Relaxed surfaces of GeTe (R3m)

Miller indices refer to the conventional cell with roughly a = 4.2 Å, c = 11.1 Å. A slab's termination, or an adsorbate's site, needn't be the most stable one. Unless it was free, the lattice is the bulk crystal's, which may come from another functional.

A (01-12) slab (5 Ge and 5 Te atoms), relaxed in r2SCAN+D4 with the first 2 atoms held:
10
Lattice="4.1784 0 0 0 4.419 0 0 0 26.6137" pbc="T T F"
Te 0 0.369 13.194
Ge 2.089 2.926 13.42
Te 0 0.248 7.234
Ge 2.089 2.854 7.459
Ge 0 0.631 10.032
Te 2.089 2.497 10.209
Ge 0 0.714 16.34
Te 2.089 2.592 16.323
Ge 2.089 2.991 19.093
Te 0 0.364 19.22

A (11-20) slab (14 Ge and 14 Te atoms), relaxed in r2SCAN+D4:
28
Lattice="7.2372 0 0 -2.4124 7.4047 0 0 0 28.8844" pbc="T T F"
Te -0.176 6.072 7.237
Ge 0.08 0.225 7.516
Te 1.257 2.335 9.108
Te 3.53 5.931 9.227
Ge -0.944 4.024 9.269
Ge 1.119 7.356 9.269
Te 4.827 2.215 11.276
Ge 2.455 3.546 11.334
Te -0.066 5.813 11.276
Ge 4.771 7.358 11.256
Te 1.142 2.093 13.399
Ge 5.991 3.555 13.396
Te 3.64 5.892 13.412
Ge 1.341 7.386 13.488
Ge -2.278 7.386 15.397
Te 4.761 2.093 15.485
Ge 2.372 3.555 15.489
Te 0.021 5.892 15.472
Te 1.208 2.215 17.609
Ge 6.073 3.546 17.551
Te 3.553 5.813 17.608
Ge 1.152 7.358 17.629
Ge 2.675 4.024 19.615
Ge 4.737 7.356 19.615
Te -0.089 5.931 19.657
Te 4.876 2.335 19.776
Ge 3.698 0.225 21.368
Te 3.443 6.072 21.647

A (01-15) slab (8 Ge and 8 Te atoms), relaxed in r2SCAN+D4 with the first 6 atoms held:
16
Lattice="4.1784 0 0 2.0892 7.0768 0 0 0 28.1051" pbc="T T F"
Te 4.178 2.698 11.509
Ge 2.089 4.911 12.809
Te 4.178 6.69 13.403
Ge 4.178 1.827 14.703
Te 2.089 3.607 15.296
Ge 4.178 5.82 16.596
Ge 4.177 0.007 7.264
Te 2.088 1.738 7.796
Ge 4.178 3.966 9.074
Te 2.09 5.736 9.716
Ge 2.088 0.942 10.775
Te 4.179 0.507 17.262
Ge 2.091 2.852 18.397
Te 4.182 4.537 19.076
Ge 2.09 6.965 20.033
Te 2.09 1.497 20.816

A (0001) slab (4 Ge and 4 Te atoms), relaxed in r2SCAN+D4 with the first 4 atoms held:
8
Lattice="4.1784 0 0 -2.0892 3.6186 0 0 0 26.8035" pbc="T T F"
Ge 0 2.412 10.832
Te 0 0 12.269
Ge 2.089 1.206 14.535
Te 0 2.412 15.971
Ge 0 0 7.07
Te 2.089 1.206 8.517
Ge 0 0 18.294
Te 2.089 1.206 19.697
